VMoNi12InGa (I4mm)

This crystal was derived from VNi6In (P4/mmm; itself a constructed crystal) by replacing 50% of the V by Nb in an ordered pattern, then replacing Nb by Mo, then replacing 50% of the In by Ga in an ordered pattern.

We optimised the atoms and lattice with plane-wave r2SCAN in VASP, keeping the symmetry. For comparison we relaxed it with PBEsol (VASP) and the machine-learned potential PET-OMat-S.

Computing times, on virtual CPUs of a shared Intel Xeon server
Method | k-points | One run
r2SCAN (VASP) | 6×6×6 | not given
r2SCAN (GPAW) | 6×6×6 | 41 min on 8 CPUs
PBEsol (VASP) | 6×6×6 | not given
PET-OMat-S | n/a | under 1 s on 1 CPU
PBEsol+DMFT (w2dynamics) | 8×8×8 | not given
One run is the wall time to compute the 16-atom cell from scratch, at fixed geometry with those k-points, plus any analysis of its bands, orbitals and charges, which differs between methods. DMFT's k-points and times are for primitive cells, which can have fewer atoms, and one run covers its bands and all the iterations of its loop.

The properties listed below are for a state with no moment on Ni. The density of states is a broadened average over interpolated bands, and can be 20% or more from the value at the Fermi level itself.

data_VMoNi12InGa
_symmetry_space_group_name_H-M 'I4mm'
_symmetry_Int_Tables_number 107
_cell_length_a 5.085
_cell_length_b 5.085
_cell_length_c 14.285
_cell_angle_alpha 90
_cell_angle_beta 90
_cell_angle_gamma 90
loop_
_atom_site_label
_atom_site_fract_x
_atom_site_fract_y
_atom_site_fract_z
Mo1 0 0 0.997
V1 0 0 0.5031
Ni1 0 0.5 0
Ni2 0 0.5 0.2499
Ni3 0.2472 0.2472 0.1198
Ni4 0.242 0.242 0.3802
Ga1 0 0 0.2486
In1 0 0 0.7516

At 0 K, PET-OMat-S finds no imaginary vibration in a supercell of 64 atoms. Its r2SCAN energy of mixing from VMoNi12In2 and VMoNi12Ga2 in the I4/mmm structure is +8 meV/atom.

Method | Formation energy (eV/atom) | Volume per atom (Å³) | Bulk modulus (GPa) | Density of states within 0.4 eV of E_F (states/eV per atom)
r2SCAN | −0.159 | 11.54 | n/a | 0.74
PBEsol | −0.212 | 11.41 | n/a | 0.76
PET-OMat-S | −0.179 | 11.84 | 188 | n/a

It has no band gap in r2SCAN, and the states at the Fermi level are mainly Ni d. Dynamical mean-field theory (PBEsol+DMFT in w2dynamics; U = 3.2 eV and J = 0.53 eV on Mo d; U = 8.5 eV and J = 0.93 eV on Ni d; U = 4.9 eV and J = 0.64 eV on V d) describes the paramagnet at 600 K. Such results depend on U and J. The paramagnet is a Fermi liquid. It has a mass enhancement of 1.4 and no large unscreened d moment.